Relaxed point defects in Hf3ZrO8 (P1)

Each is one defect in a periodic cell, named by the atoms that it adds and removes. Nearby atoms may have rearranged, and its site needn't be the most stable one. Unless it was free, the lattice is the bulk crystal's, which may come from another functional.

F in place of one O atom (FHf24O63Zr8, atomic moments summing to 0.7 μB), relaxed in HSE06:
96
Lattice="-0.0023 -0.0165 10.5124 10.0809 -0.0064 5.2557 -0.0294 10.1297 5.2562" pbc="T T T"
O 0.985 0.753 1.744
F 1.613 3.196 3.172
O 4.035 1.274 3.661
O 6.716 0.726 4.376
O 1.672 0.758 4.374
O 1.657 5.803 4.38
Hf 2.737 2.483 4.994
Hf 5.036 5.042 5.259
Hf -0.014 5.066 5.252
O 6.042 3.232 5.797
O 1.043 3.287 5.769
O 1.026 8.349 5.82
O 8.727 1.265 6.247
O 3.71 1.263 6.288
O 3.661 6.325 6.29
O 3.7 3.775 6.519
O 6.032 0.719 7.012
O 1.012 0.769 6.976
O 0.974 5.797 7
O 6.016 5.795 6.999
Hf -0.003 2.525 7.524
Hf 9.951 2.474 7.451
Hf -0.011 7.588 7.535
Hf 5.011 7.587 7.527
Hf 5.058 2.52 7.553
Zr 2.668 -0.004 7.897
Zr 2.674 5.068 7.874
Zr 7.715 5.075 7.868
Zr 2.647 10.117 7.866
O 1.668 3.25 8.436
O 6.736 3.241 8.425
O 1.658 8.313 8.443
O 6.687 8.298 8.435
O 9.064 1.245 8.891
O 4.046 1.269 8.93
O 4.039 6.335 8.915
O 9.078 6.335 8.924
O 4.06 3.791 9.124
O 9.127 3.775 9.09
O 4.028 8.859 9.141
O 6.709 0.72 9.644
O 1.668 0.769 9.648
O 1.677 5.79 9.646
O 6.722 5.786 9.632
Hf 2.688 2.545 10.168
Hf 7.733 2.511 10.154
Hf 2.677 7.592 10.169
Hf 7.707 7.587 10.169
Hf 5.049 5.037 10.501
Hf -0.008 5.052 10.511
Hf -0.02 10.111 10.505
Hf 5.029 10.102 10.511
O 1.017 3.275 11.112
O 6.072 3.254 11.056
O 1.015 8.349 11.07
O 6.054 8.349 11.078
O 3.676 1.266 11.535
O 8.736 1.256 11.51
O 3.736 6.349 11.502
O 8.717 6.334 11.536
O 3.701 3.797 11.726
O 8.739 3.783 11.73
O 3.661 8.861 11.756
O 8.729 8.852 11.764
O 0.947 5.805 12.232
O 6.021 0.728 12.257
O 6.036 5.792 12.254
Hf 5.014 2.517 12.777
Hf -0.01 7.573 12.786
Hf 4.999 7.584 12.797
Zr 7.713 5.055 13.133
Zr 2.738 5.189 13.117
Zr 7.668 10.075 13.138
O 6.688 3.237 13.68
O 6.698 8.276 13.697
O 1.575 8.412 13.733
O 9.078 1.25 14.139
O 9.092 6.324 14.177
O 4.207 6.3 14.27
O 3.964 3.765 14.405
O 9.091 3.769 14.371
O 4.014 8.847 14.377
O 9.067 8.839 14.404
O 6.759 5.735 14.923
Hf 7.703 2.511 15.377
Hf 2.668 7.539 15.371
Hf 7.708 7.561 15.428
Hf -0.004 10.078 15.745
Hf 5.002 10.104 15.771
O 6.051 8.33 16.321
O 8.703 6.316 16.798
O 8.682 3.768 16.964
O 3.684 8.846 17.01
O 8.728 8.84 17.019
Zr 7.682 10.095 18.375
O 9.036 8.841 19.665

F in place of one O atom (FHf24O63Zr8, charge -1), loosely relaxed in HSE06:
96
Lattice="-0.0023 -0.0165 10.5124 10.0809 -0.0064 5.2557 -0.0294 10.1297 5.2562" pbc="T T T"
O 0.909 0.663 1.719
Zr 2.706 0.153 2.665
F 1.39 3.647 3.264
O 4.295 1.217 3.813
O 6.811 0.677 4.435
O 1.677 5.881 4.385
O 1.674 0.666 4.462
Hf 2.703 2.409 4.827
Hf 0.015 5.042 5.234
Hf 5.016 5.053 5.274
O 1.034 3.254 5.762
O 6.051 3.273 5.807
O 0.981 8.326 5.791
O 3.682 1.283 6.307
O 8.71 1.278 6.291
O 3.671 6.361 6.278
O 3.725 3.828 6.529
O 0.975 0.723 7.025
O 6.033 0.728 7.023
O 0.976 5.782 7.002
O 6.014 5.811 7.003
Hf 10.057 2.415 7.468
Hf 0.003 2.518 7.518
Hf 5.017 2.53 7.539
Hf -0.014 7.584 7.529
Hf 4.994 7.621 7.536
Zr 2.687 0.01 7.875
Zr 7.699 5.038 7.879
Zr 2.671 5.056 7.874
O 1.669 3.233 8.441
O 6.689 3.237 8.443
O 1.62 8.3 8.446
O 6.693 8.301 8.436
O 4.042 1.284 8.923
O 9.095 1.255 8.93
O 4.027 6.337 8.917
O 9.075 6.313 8.899
O 4.028 8.853 9.133
O 4.036 3.796 9.156
O 9.024 3.783 9.165
O 6.727 0.73 9.645
O 1.659 5.782 9.647
O 6.698 5.79 9.644
O 1.689 0.717 9.66
Hf 2.643 7.616 10.122
Hf 2.686 2.528 10.178
Hf 7.693 2.53 10.193
Hf 7.721 7.572 10.157
Hf 5.057 -0.014 10.52
Hf 5.024 5.064 10.517
Hf 5.035 10.111 10.533
O 1.013 3.249 11.098
O 6.031 3.296 11.089
O 0.991 8.33 11.079
O 6.06 8.312 11.071
O 3.74 1.284 11.5
O 8.72 1.262 11.537
O 8.719 6.311 11.51
O 3.677 6.379 11.54
O 3.68 8.878 11.749
O 3.627 3.85 11.754
O 8.736 3.778 11.767
O 8.703 8.848 11.751
O 0.994 5.824 12.24
O 6.04 0.735 12.272
O 6.006 5.807 12.271
Hf 4.907 2.517 12.824
Hf -0.017 7.584 12.795
Hf 5.035 7.624 12.781
Zr 7.704 -0.015 13.138
Zr 7.687 5.028 13.131
Zr 2.729 5.211 13.111
Zr 7.696 10.114 13.144
O 6.661 3.237 13.71
O 1.673 8.309 13.681
O 6.702 8.306 13.702
O 9.103 1.263 14.169
O 9.059 6.315 14.164
O 4.067 6.379 14.191
O 3.941 3.828 14.367
O 9.079 3.775 14.394
O 9.057 8.838 14.402
O 4.045 8.882 14.374
O 6.7 5.776 14.908
Hf 7.704 2.509 15.398
Hf 2.68 7.638 15.445
Hf 7.706 7.562 15.43
Hf 10.063 5.034 15.771
Hf 10.026 10.09 15.788
O 6.049 8.33 16.326
O 8.721 6.31 16.786
O 8.726 3.765 17.01
O 8.707 8.836 17.02
O 3.677 8.881 16.988
O 9.075 8.819 19.637
Hf 10.041 10.085 21.007

Mo in place of one Zr atom (Hf24MoO64Zr7, charge -2, atomic moments summing to 1.9 μB), loosely relaxed in r2SCAN:
96
Lattice="-0.0023 -0.0165 10.5124 10.0809 -0.0064 5.2557 -0.0294 10.1297 5.2562" pbc="T T T"
O 0.972 0.672 1.811
Hf 0.064 2.459 2.305
O 1.673 3.332 3.161
O 4.052 1.293 3.689
O 6.737 0.712 4.399
O 1.553 0.911 4.415
O 1.691 5.811 4.419
Hf 2.684 2.576 4.869
Hf 5.002 0.029 5.225
Hf -0.005 5.049 5.234
Hf 0.021 10.124 5.308
O 1.007 3.267 5.799
O 6.051 3.275 5.79
O 0.953 8.285 5.769
O 3.648 1.311 6.263
O 8.726 1.262 6.278
O 3.661 6.365 6.293
O 3.678 3.832 6.482
O 0.948 0.707 7.03
O 6.014 0.748 6.987
O 0.914 5.714 7.01
O 6.008 5.778 7.006
Hf -0.005 2.534 7.536
Hf 5.013 2.552 7.523
Hf 5.015 7.625 7.514
Zr 2.674 0.014 7.851
Zr 7.704 0.003 7.855
Zr 2.645 5.097 7.893
Zr 7.714 5.051 7.871
Mo 2.579 9.873 8.243
O 1.695 7.975 8.315
O 1.689 3.211 8.403
O 6.705 3.226 8.422
O 6.763 8.264 8.394
O 4.04 1.272 8.85
O 9.036 1.261 8.92
O 4.056 6.324 8.932
O 9.095 6.328 8.915
O 4.064 3.795 9.126
O 4.22 8.797 9.09
O 9.074 3.777 9.155
O 6.697 0.723 9.644
O 1.707 0.701 9.665
O 1.682 5.705 9.689
O 6.715 5.784 9.652
Hf 7.711 7.607 10.148
Hf 2.663 7.66 10.105
Hf 2.701 2.533 10.162
Hf 7.701 2.528 10.169
Hf 5.013 -0.002 10.523
Hf 10.069 -0.006 10.501
Hf -0.009 5.026 10.529
Hf 5.007 5.089 10.511
O 1.002 3.216 11.055
O 6.07 3.319 11.077
O 0.973 8.334 11.054
O 6.055 8.339 11.062
O 3.845 1.404 11.387
O 8.713 1.269 11.532
O 8.691 6.318 11.518
O 3.673 6.397 11.554
O 3.666 3.849 11.745
O 3.69 8.909 11.735
O 8.684 8.85 11.733
O 8.724 3.779 11.757
O 6.048 0.713 12.275
O 0.959 5.798 12.273
O 6.001 5.815 12.273
Hf 4.987 2.499 12.777
Hf 10.015 7.545 12.76
Hf -0.021 7.603 12.791
Hf 5.017 7.626 12.779
Zr 7.735 -0.01 13.139
Zr 7.681 5.027 13.122
Zr 2.683 5.123 13.13
O 6.72 3.196 13.676
O 1.687 8.273 13.667
O 6.715 8.292 13.686
O 9.104 1.266 14.187
O 9.067 6.305 14.176
O 4.063 6.369 14.206
O 4.069 3.82 14.365
O 9.09 3.774 14.398
O 9.107 8.837 14.366
O 4.043 8.875 14.378
O 6.713 5.77 14.909
Hf 7.726 2.504 15.424
Hf 7.719 7.581 15.416
Hf 2.682 7.636 15.455
Hf 5.02 5.067 15.768
O 6.038 8.302 16.303
O 8.703 6.317 16.791
O 8.739 3.753 17.027
O 8.691 8.844 16.988
O 3.655 8.89 17.017
O 9.107 8.848 19.638

Mo in place of one Zr atom (Hf24MoO64Zr7, charge -4), loosely relaxed in r2SCAN:
96
Lattice="-0.0023 -0.0165 10.5124 10.0809 -0.0064 5.2557 -0.0294 10.1297 5.2562" pbc="T T T"
Hf 0.027 0.004 0.048
O 0.949 0.676 1.758
Hf 0.119 2.405 2.362
O 1.688 3.435 3.148
O 4.047 1.365 3.682
O 1.425 1.206 4.266
O 6.703 0.721 4.363
O 1.695 5.836 4.445
Hf 2.708 2.649 4.857
Hf 4.887 0.041 5.18
Hf -0.009 5.056 5.251
O 1.028 3.316 5.814
O 6.054 3.294 5.787
O 0.941 8.283 5.769
O 8.696 1.254 6.249
O 3.598 1.353 6.271
O 3.659 6.371 6.305
O 3.69 3.866 6.493
O 8.758 3.748 6.556
O 0.978 0.653 6.945
O 5.98 0.769 6.967
O 0.88 5.68 7.028
O 6.011 5.78 7.022
Hf -0.006 2.486 7.479
Hf 5.002 2.559 7.522
Hf 4.993 7.631 7.518
Zr 2.682 0.024 7.848
Zr 7.662 -0.002 7.826
Zr 7.715 5.019 7.887
Zr 2.623 5.119 7.911
O 1.813 7.732 8.247
O 1.686 3.172 8.383
O 6.69 3.224 8.42
O 6.75 8.256 8.395
Mo 2.437 9.828 8.471
O 8.968 1.234 8.856
O 4.034 1.283 8.852
O 9.09 6.307 8.941
O 4.087 6.306 8.958
O 4.056 3.794 9.13
O 4.205 8.79 9.089
O 9.067 3.753 9.198
O 1.698 0.694 9.642
O 6.662 0.707 9.634
O 1.712 5.585 9.741
O 6.723 5.777 9.672
Hf 2.657 7.638 10.1
Hf 2.683 2.541 10.152
Hf 7.718 2.468 10.178
Hf 7.694 7.612 10.159
Hf 0.215 9.94 10.35
Hf 4.99 0.001 10.542
Hf 5.016 5.079 10.521
O 0.995 3.176 11.068
O 6.077 3.305 11.057
O 0.925 8.102 11.057
O 6.054 8.339 11.069
O 3.828 1.418 11.384
O 8.698 1.272 11.543
O 8.691 6.34 11.547
O 3.691 6.398 11.576
O 8.682 8.863 11.728
O 8.734 3.785 11.774
O 3.67 3.86 11.752
O 3.709 8.906 11.778
O 6.035 0.711 12.27
O 0.933 5.756 12.314
O 6.014 5.802 12.287
Hf 4.986 2.507 12.769
Hf 5.027 7.63 12.786
Hf 10.051 7.563 12.785
Zr 7.751 -0.013 13.098
Zr 7.711 5.031 13.139
Zr 2.69 5.17 13.136
O 6.716 3.209 13.665
O 1.679 8.274 13.663
O 6.705 8.28 13.7
O 9.115 1.245 14.167
O 9.103 6.286 14.213
O 4.076 6.403 14.236
O 9.067 8.788 14.349
O 9.079 3.751 14.418
O 4.088 3.875 14.359
O 4.038 8.893 14.381
O 6.725 5.771 14.918
Hf 7.704 2.474 15.415
Hf 7.732 7.583 15.442
Hf 2.686 7.661 15.472
Hf 10.059 4.983 15.823
Hf 5.031 5.093 15.785
O 6.046 8.305 16.317
O 8.675 6.287 16.821
O 8.711 8.816 16.983
O 3.656 8.877 16.997
Hf 10.035 7.569 18.074
O 9.088 8.837 19.637

Mo in place of one Zr atom (Hf24MoO64Zr7, charge -3, atomic moments summing to 1 μB), loosely relaxed in r2SCAN:
96
Lattice="-0.0023 -0.0165 10.5124 10.0809 -0.0064 5.2557 -0.0294 10.1297 5.2562" pbc="T T T"
Hf 0.024 0.006 0.038
O 0.962 0.696 1.76
Hf 0.089 2.447 2.338
O 1.687 3.407 3.149
O 4.024 1.312 3.701
O 1.49 1.141 4.3
O 6.724 0.719 4.38
O 1.693 5.828 4.44
Hf 2.717 2.641 4.866
Hf 4.983 0.043 5.204
Hf -0.008 5.054 5.252
O 1.029 3.302 5.806
O 6.061 3.288 5.796
O 0.94 8.291 5.776
O 3.64 1.325 6.252
O 8.706 1.26 6.255
O 3.659 6.374 6.308
O 8.754 3.759 6.541
O 3.693 3.854 6.497
O 0.987 0.656 6.941
O 5.996 0.753 6.976
O 0.895 5.692 7.027
O 6.007 5.792 7.025
Hf 0.005 2.488 7.482
Hf 5.012 2.556 7.531
Hf 4.975 7.649 7.535
Zr 7.682 -0.009 7.845
Zr 2.679 0.02 7.853
Zr 7.708 5.03 7.884
Zr 2.634 5.114 7.906
O 1.814 7.77 8.266
O 1.693 3.181 8.385
O 6.7 3.22 8.426
O 6.727 8.274 8.41
Mo 2.367 9.832 8.36
O 9.007 1.228 8.871
O 4.038 1.28 8.852
O 9.087 6.314 8.936
O 4.092 6.318 8.966
O 4.063 3.795 9.133
O 4.127 8.829 9.105
O 9.077 3.755 9.182
O 1.694 0.699 9.64
O 6.672 0.709 9.641
O 1.719 5.619 9.735
O 6.728 5.774 9.674
Hf 2.666 7.616 10.123
Hf 2.688 2.539 10.156
Hf 7.723 2.477 10.181
Hf 7.699 7.608 10.158
Hf 0.165 9.972 10.341
Hf 4.991 -0.002 10.538
Hf 5.024 5.069 10.527
O 0.924 8.143 11.038
O 0.997 3.195 11.058
O 6.079 3.297 11.073
O 6.04 8.347 11.061
O 3.826 1.409 11.391
O 8.719 1.259 11.526
O 8.696 6.339 11.547
O 3.681 6.39 11.574
O 3.679 8.906 11.742
O 8.679 8.861 11.728
O 8.736 3.779 11.767
O 3.675 3.851 11.756
O 6.037 0.705 12.276
O 0.941 5.767 12.302
O 6.011 5.812 12.286
Hf 4.984 2.488 12.781
Hf 5.013 7.628 12.787
Hf 10.045 7.564 12.793
Zr 7.758 -0.014 13.092
Zr 7.706 5.027 13.134
Zr 2.686 5.149 13.138
O 6.72 3.196 13.669
O 1.676 8.273 13.662
O 6.689 8.279 13.698
O 9.116 1.247 14.166
O 9.093 6.287 14.209
O 4.071 6.39 14.23
O 9.088 3.757 14.41
O 4.094 3.852 14.364
O 9.041 8.782 14.354
O 4.032 8.886 14.378
O 6.722 5.759 14.918
Hf 7.722 2.495 15.418
Hf 7.707 7.573 15.443
Hf 2.676 7.652 15.47
Hf 10.063 5 15.807
Hf 5.03 5.09 15.79
O 6.017 8.299 16.319
O 8.677 6.291 16.817
O 8.699 8.817 16.98
O 3.62 8.893 17.016
Hf 10.038 7.573 18.063
O 9.085 8.838 19.635

Mo in place of one Zr atom (Hf24MoO64Zr7, charge -1, atomic moments summing to 2.8 μB), loosely relaxed in r2SCAN:
96
Lattice="-0.0023 -0.0165 10.5124 10.0809 -0.0064 5.2557 -0.0294 10.1297 5.2562" pbc="T T T"
Hf 0.032 0 0.023
O 0.981 0.721 1.755
Hf 0.031 2.501 2.278
O 1.676 3.27 3.171
O 4.114 1.312 3.714
O 1.658 0.745 4.415
O 6.753 0.707 4.408
O 1.677 5.802 4.407
Hf 2.698 2.531 4.877
Hf 5.026 0.024 5.23
Hf -0.007 5.05 5.243
O 1.015 3.253 5.793
O 6.057 3.277 5.796
O 0.966 8.301 5.787
O 3.665 1.285 6.282
O 8.725 1.27 6.282
O 3.658 6.358 6.286
O 3.684 3.809 6.484
O 0.961 0.717 7.015
O 6.019 0.737 6.993
O 0.941 5.755 7.016
O 6 5.799 7.011
Hf 0.002 2.533 7.536
Hf 5.025 2.541 7.529
Hf 5 7.626 7.526
Zr 2.678 0.01 7.86
Zr 7.718 0.007 7.866
Zr 2.66 5.072 7.877
Zr 7.707 5.062 7.867
Mo 2.576 9.958 8.023
O 1.69 3.221 8.411
O 6.717 3.226 8.421
O 1.658 8.14 8.409
O 6.709 8.293 8.417
O 4.054 1.27 8.88
O 9.087 1.266 8.928
O 4.05 6.333 8.931
O 9.085 6.334 8.915
O 4.064 3.793 9.131
O 9.085 3.788 9.141
O 4.05 8.838 9.128
O 6.718 0.726 9.644
O 6.715 5.785 9.65
O 1.7 0.708 9.65
O 1.683 5.744 9.676
Hf 2.701 2.526 10.173
Hf 7.718 2.532 10.168
Hf 2.667 7.578 10.175
Hf 7.705 7.604 10.153
Hf 5.024 0.002 10.513
Hf 10.064 -0.004 10.505
Hf -0.017 5.042 10.517
Hf 5.029 5.063 10.513
O 6.03 8.33 11.049
O 1.014 3.253 11.054
O 6.077 3.303 11.069
O 0.997 8.335 11.051
O 3.802 1.361 11.435
O 8.715 1.271 11.537
O 8.697 6.326 11.524
O 3.667 6.353 11.547
O 3.666 8.872 11.732
O 8.686 8.853 11.737
O 3.678 3.823 11.751
O 8.733 3.784 11.752
O 6.046 0.714 12.268
O 0.963 5.798 12.267
O 6.003 5.807 12.271
Hf 5.003 2.5 12.786
Hf 5.017 7.614 12.787
Hf 10.022 7.567 12.771
Zr 7.732 -0.004 13.135
Zr 7.69 5.035 13.122
Zr 2.672 5.083 13.137
O 6.722 3.203 13.68
O 1.671 8.284 13.674
O 6.707 8.294 13.681
O 9.111 1.265 14.186
O 9.071 6.316 14.176
O 4.048 6.353 14.191
O 4.05 3.813 14.379
O 9.094 3.78 14.393
O 9.085 8.847 14.377
O 4.042 8.867 14.374
O 6.708 5.773 14.908
Hf 7.727 2.512 15.421
Hf 2.672 7.618 15.432
Hf 7.705 7.585 15.418
Hf 5.019 5.06 15.768
O 6.027 8.308 16.309
O 8.702 6.324 16.788
O 8.732 3.769 17.01
O 8.7 8.846 16.994
O 3.648 8.876 16.991
Hf 10.056 7.591 18.05
O 9.087 8.842 19.637

Mo in place of one Zr atom (Hf48MoO128Zr15, charge +2), relaxed in r2SCAN:
192
Lattice="10.0538 10.1398 -0.0004 -10.1103 10.1361 0.0004 10.0798 -0.0146 10.5119" pbc="T T T"
Hf -5.056 10.15 -0.001
Hf 5.027 10.135 0.001
O -4.056 13.401 0.547
O 0.962 18.467 0.537
O 1.018 3.252 0.586
O 1 8.344 0.557
O 6.049 8.343 0.561
O -4.09 8.352 0.567
O 1.002 13.427 0.553
O 6.048 13.435 0.553
O -1.374 6.348 1.025
O 3.663 6.344 1.03
O -1.377 11.416 1.022
O 3.679 11.425 1.02
O 8.855 11.413 1.034
O -1.385 16.496 1.033
O 3.65 16.54 1.023
O -6.469 11.383 1.06
O -1.364 3.804 1.246
O 3.692 3.789 1.232
O -1.383 8.868 1.24
O 3.687 8.872 1.248
O 8.728 8.874 1.237
O -1.375 13.942 1.232
O 3.667 13.963 1.233
O -6.467 8.964 1.398
O 6.013 5.799 1.747
O -4.084 10.885 1.744
O 0.967 10.878 1.749
O 6.049 10.903 1.739
O 0.967 15.975 1.736
O 1.228 0.64 1.846
O -4.078 5.82 1.759
O 0.962 5.783 1.76
Hf -0.038 2.605 2.312
Hf -5.049 7.603 2.312
Hf -0.017 7.603 2.282
Hf 5.024 7.594 2.29
Hf -5.042 12.685 2.252
Hf -0.02 12.676 2.281
Hf 5.019 12.683 2.274
Hf -0.05 17.739 2.271
Zr -2.387 5.082 2.617
Zr 2.663 5.055 2.615
Mo -7.405 10.144 2.642
Zr 2.663 10.138 2.622
Zr 7.709 10.133 2.626
Zr -2.375 10.152 2.615
Zr -2.395 15.212 2.617
Zr 2.647 15.216 2.618
O 1.694 18.596 3.122
O 1.679 3.214 3.188
O -3.385 8.321 3.195
O 1.671 8.296 3.174
O 6.715 8.313 3.174
O -3.384 13.384 3.173
O 1.654 13.398 3.184
O 6.705 13.37 3.181
O 3.947 1.194 3.53
O -0.998 6.341 3.673
O 4.049 6.306 3.664
O 9.085 6.344 3.658
O -1.017 11.412 3.666
O 4.051 11.407 3.668
O 9.144 11.394 3.663
O 4.013 16.498 3.68
O 4.077 3.724 3.884
O 4.046 8.848 3.895
O -0.998 8.869 3.875
O 9.108 8.85 3.87
O -1.005 13.938 3.879
O 4.033 13.942 3.879
O 9.079 13.93 3.861
O 3.992 19.036 3.897
O 1.678 5.778 4.391
O 6.712 5.799 4.393
O 11.827 10.754 4.352
O -3.435 10.905 4.373
O 1.661 10.87 4.395
O 6.73 10.852 4.404
O 6.682 15.938 4.395
O 1.613 16.013 4.359
Hf 2.679 2.527 4.923
Hf -2.349 7.597 4.912
Hf 2.675 7.586 4.912
Hf 7.715 7.593 4.909
Hf -2.371 12.681 4.911
Hf 2.67 12.667 4.916
Hf 7.697 12.666 4.921
Hf 2.662 17.745 4.944
Hf 5.036 5.049 5.248
Hf -0.009 5.061 5.249
Hf -0.014 10.128 5.254
Hf 5.025 10.124 5.262
Hf 10.05 10.11 5.262
Hf -0.036 15.209 5.25
Hf 5.006 15.197 5.263
Hf 5.031 20.229 5.293
O 6.078 3.28 5.823
O 1.007 8.33 5.803
O 6.058 8.337 5.818
O 11.094 8.337 5.794
O 1.009 13.426 5.815
O 6.044 13.409 5.814
O 11.074 13.394 5.788
O 6.022 18.473 5.819
O 13.78 11.403 6.224
O 3.676 6.329 6.273
O 8.714 6.341 6.28
O -1.382 11.404 6.27
O 3.66 11.405 6.291
O 8.706 11.403 6.279
O 3.639 16.477 6.282
O 8.683 16.47 6.276
O 3.68 3.775 6.48
O 8.74 3.793 6.495
O 13.765 8.849 6.518
O -1.365 8.852 6.49
O 3.687 8.859 6.524
O 8.734 8.868 6.489
O 3.67 13.929 6.498
O 8.711 13.927 6.485
O 6.035 0.718 7.025
O 0.97 5.785 6.995
O 6.009 5.788 7.009
O 11.057 5.801 7.005
O 0.963 10.86 7.019
O 6.001 10.87 7.011
O 11.078 10.887 6.952
O 5.981 15.928 7.016
Hf 5.048 2.527 7.534
Hf -0.022 7.578 7.522
Hf 5.027 7.581 7.542
Hf 10.063 7.588 7.547
Hf -0.027 12.662 7.533
Hf 5.009 12.664 7.546
Hf 10.052 12.662 7.534
Hf 4.996 17.719 7.565
Zr 2.674 5.047 7.853
Zr 7.711 5.053 7.876
Zr -2.377 10.126 7.867
Zr 2.661 10.126 7.885
Zr 7.696 10.13 7.872
Zr 12.743 10.128 7.878
Zr 2.638 15.193 7.875
Zr 7.685 15.192 7.871
O 6.735 3.207 8.444
O 1.644 8.3 8.427
O 6.689 8.308 8.448
O 11.745 8.304 8.432
O 1.65 13.359 8.449
O 6.699 13.36 8.435
O 11.741 13.356 8.42
O 6.681 18.427 8.435
O 9.107 1.248 8.912
O 4.031 6.324 8.913
O 9.076 6.332 8.93
O 14.12 6.328 8.933
O 4.032 11.4 8.949
O 9.075 11.397 8.916
O 14.119 11.397 8.909
O 9.055 16.465 8.923
O 9.1 3.776 9.146
O 9.072 8.849 9.139
O 14.125 8.852 9.15
O 4.026 13.922 9.136
O 9.077 13.92 9.13
O 14.119 13.925 9.125
O 9.05 18.986 9.128
O 3.998 8.85 9.209
O 6.701 5.797 9.649
O 11.737 10.856 9.64
O 11.719 15.915 9.629
O 11.746 5.782 9.655
O 16.811 10.84 9.672
O 1.645 10.853 9.691
O 6.694 10.853 9.655
O 6.682 15.917 9.655
Hf 2.626 7.551 10.144
Hf 7.736 2.507 10.175
Hf 7.696 7.596 10.175
Hf 12.752 7.592 10.177
Hf 2.648 12.665 10.171
Hf 7.711 12.658 10.163
Hf 12.745 12.663 10.16
Hf 7.667 17.714 10.167
Hf -0.041 10.068 10.44
Hf 5.023 5.064 10.505
Hf 10.062 5.056 10.506
Hf 15.099 5.059 10.508
Hf 10.058 10.118 10.508
Hf 10.036 15.189 10.507
